Relaxed point defects in GaCu9Sn4Mg2Te16 (P2)

Each is one defect in a periodic cell, named by the atoms that it adds and removes. Nearby atoms may have rearranged, and its site needn't be the most stable one. Unless it was free, the lattice is the bulk crystal's, which may come from another functional.

One interstitial H atom (Cu18Ga2HMg4Sn8Te32), relaxed in r2SCAN+rVV10 with the lattice free:
65
Lattice="-6.1323 -0.0031 6.1434 -12.2771 -0.0041 -0.0125 18.4074 -24.5541 0.023" pbc="T T T"
Sn 3.08 -15.233 0.007
H -0.713 -13.101 0.476
Te 4.505 -19.938 1.297
Te 10.67 -19.908 1.314
Te 7.816 -23.111 1.463
Te 13.947 -23.128 1.473
Te 1.334 -16.822 1.539
Te -4.615 -10.864 1.463
Te -7.684 -7.362 1.481
Te -1.556 -7.351 1.486
Te 7.419 -16.876 1.583
Te 4.686 -13.63 1.611
Te 1.589 -10.865 1.576
Te -4.7 -4.64 1.626
Te 1.441 -4.64 1.628
Te -7.599 -1.471 1.659
Te -1.453 -1.463 1.667
Te -1.633 -13.838 1.786
Cu 6.097 -15.204 3.047
Cu -3.107 -12.172 3.049
Sn -6.115 -9.087 3.028
Cu -9.209 -6.016 3.041
Cu -12.275 -3.088 3.039
Cu -6.141 -3.086 3.048
Cu -9.213 -0.026 3.04
Sn 6.129 -21.423 3.068
Sn 12.271 -21.43 3.072
Mg 9.207 -18.351 3.084
Mg 3.066 -18.347 3.05
Cu 0.049 -15.241 3.116
Cu 3.1 -12.309 3.087
Sn -0.025 -9.096 3.052
Cu -3.073 -6.008 3.056
Cu -3.068 -0.026 3.056
Te -4.646 -13.692 4.434
Te -10.823 -1.469 4.429
Te -4.685 -1.468 4.436
Te 1.453 -13.624 4.515
Te -7.581 -4.644 4.466
Te -1.441 -4.637 4.475
Te -1.339 -16.842 4.594
Te 4.819 -16.848 4.571
Te -1.54 -10.874 4.602
Te -7.693 -10.831 4.565
Te -10.737 -7.369 4.592
Te -4.578 -7.371 4.621
Te 4.442 -23.116 4.667
Te 10.584 -23.123 4.666
Te 1.594 -19.911 4.816
Te 7.74 -19.918 4.84
Cu -5.816 -11.962 5.841
Cu 9.191 -21.567 6.139
Cu 3.065 -21.533 6.136
Cu -0.022 -18.413 6.142
Cu 6.142 -18.381 6.148
Sn 2.966 -15.36 6.075
Cu -0.015 -12.286 6.123
Mg -9.211 -9.103 6.122
Mg -3.058 -9.133 6.136
Cu -12.272 -5.972 6.112
Cu -6.134 -5.972 6.117
Sn -15.345 -3.114 6.111
Sn -9.204 -3.112 6.121
Ga -12.282 -0.017 6.114
Ga -6.133 -0.008 6.125
